Relaxed surfaces of Nb3Te (Pm-3n)

Miller indices refer to the conventional cell with roughly a = 5.3 Å. A slab's termination, or an adsorbate's site, needn't be the most stable one. Unless it was free, the lattice is the bulk crystal's, which may come from another functional.

A (110) slab (18 Nb and 6 Te atoms), relaxed in r2SCAN with the first 12 atoms held:
24
Lattice="5.2695 0 0 0 7.4522 0 0 0 25.0267" pbc="T T F"
Te 2.635 0.017 6.151
Te 0 3.709 6.151
Nb 2.635 4.564 7.141
Nb 0 6.615 7.141
Nb 1.317 1.863 8.078
Nb 3.952 1.863 8.078
Nb 0 4.701 8.913
Nb 2.635 6.477 8.913
Te 0 0 9.866
Te 2.635 3.726 9.866
Nb 2.635 0.932 10.798
Nb 0 2.795 10.798
Nb 1.317 5.589 11.728
Nb 3.952 5.589 11.728
Nb 0 0.903 12.699
Nb 2.635 2.823 12.699
Te 0 3.741 13.531
Te 2.635 7.437 13.531
Nb 2.635 4.713 14.72
Nb 0 6.465 14.72
Nb 1.317 1.863 15.314
Nb 3.952 1.863 15.314
Nb 0 4.424 16.223
Nb 2.635 6.754 16.223

A (110) slab with F added as an adsorbate (1 F, 36 Nb and 12 Te atoms), relaxed in r2SCAN with the first 24 atoms held:
49
Lattice="5.2695 7.4522 0 -5.2695 7.4522 0 0 0 25.0267" pbc="T T F"
Te 0 3.709 6.151
Te -2.635 7.469 6.151
Te 2.635 7.469 6.151
Te 0 11.161 6.151
Nb -2.635 4.564 7.141
Nb 2.635 4.564 7.141
Nb 0 6.615 7.141
Nb 0 14.067 7.141
Nb -1.317 1.863 8.078
Nb 1.317 1.863 8.078
Nb -1.317 9.315 8.078
Nb 1.317 9.315 8.078
Nb 0 4.701 8.913
Nb -2.635 6.477 8.913
Nb 2.635 6.477 8.913
Nb 0 12.154 8.913
Te 0 0 9.866
Te -2.635 3.726 9.866
Te 2.635 3.726 9.866
Te 0 7.452 9.866
Nb 0 2.795 10.798
Nb -2.635 8.384 10.798
Nb 2.635 8.384 10.798
Nb 0 10.247 10.798
Nb -3.952 5.589 11.717
Nb -1.318 5.581 11.73
Nb 1.317 5.589 11.733
Nb 3.953 5.597 11.73
Nb -0.007 0.916 12.695
Nb 0.01 8.37 12.673
Nb -2.644 10.26 12.673
Nb 2.642 10.263 12.695
Te -2.646 7.432 13.525
Te 0.011 11.199 13.525
Te -0.013 3.754 13.578
Te 2.648 7.424 13.578
Nb 2.658 4.705 14.632
Nb -0.023 6.473 14.632
Nb -2.661 4.699 14.728
Nb 0.026 13.932 14.728
Nb -1.317 1.863 15.319
Nb 1.318 1.882 15.298
Nb -1.317 9.315 15.282
Nb 1.317 9.297 15.298
Nb -2.66 6.774 16.224
Nb 0.025 11.857 16.224
Nb 0.275 4.531 16.301
Nb 2.36 6.647 16.301
F 1.317 5.589 17.821

A (110) slab with F added as an adsorbate (1 F, 36 Nb and 12 Te atoms), relaxed in r2SCAN with the first 24 atoms held:
49
Lattice="5.2695 7.4522 0 -5.2695 7.4522 0 0 0 25.0267" pbc="T T F"
Te 0 3.709 6.151
Te -2.635 7.469 6.151
Te 2.635 7.469 6.151
Te 0 11.161 6.151
Nb -2.635 4.564 7.141
Nb 2.635 4.564 7.141
Nb 0 6.615 7.141
Nb 0 14.067 7.141
Nb -1.317 1.863 8.078
Nb 1.317 1.863 8.078
Nb -1.317 9.315 8.078
Nb 1.317 9.315 8.078
Nb 0 4.701 8.913
Nb -2.635 6.477 8.913
Nb 2.635 6.477 8.913
Nb 0 12.154 8.913
Te 0 0 9.866
Te -2.635 3.726 9.866
Te 2.635 3.726 9.866
Te 0 7.452 9.866
Nb 0 2.795 10.798
Nb -2.635 8.384 10.798
Nb 2.635 8.384 10.798
Nb 0 10.247 10.798
Nb -3.952 5.59 11.723
Nb -1.318 5.586 11.729
Nb 1.318 5.586 11.729
Nb 3.952 5.59 11.723
Nb 0 0.907 12.692
Nb 0 8.355 12.682
Nb -2.638 10.26 12.687
Nb 2.638 10.26 12.687
Te -2.64 7.427 13.529
Te 2.64 7.427 13.529
Te 0 11.196 13.527
Te 0 3.76 13.571
Nb -2.639 4.7 14.718
Nb 2.639 4.7 14.718
Nb 0 6.48 14.674
Nb 0 13.917 14.723
Nb -3.948 9.303 15.294
Nb -1.303 9.306 15.293
Nb 1.303 9.306 15.293
Nb 3.948 9.303 15.294
Nb -2.641 6.742 16.225
Nb 2.641 6.742 16.225
Nb 0 11.848 16.232
Nb 0 4.398 16.346
F 0 4.795 18.21
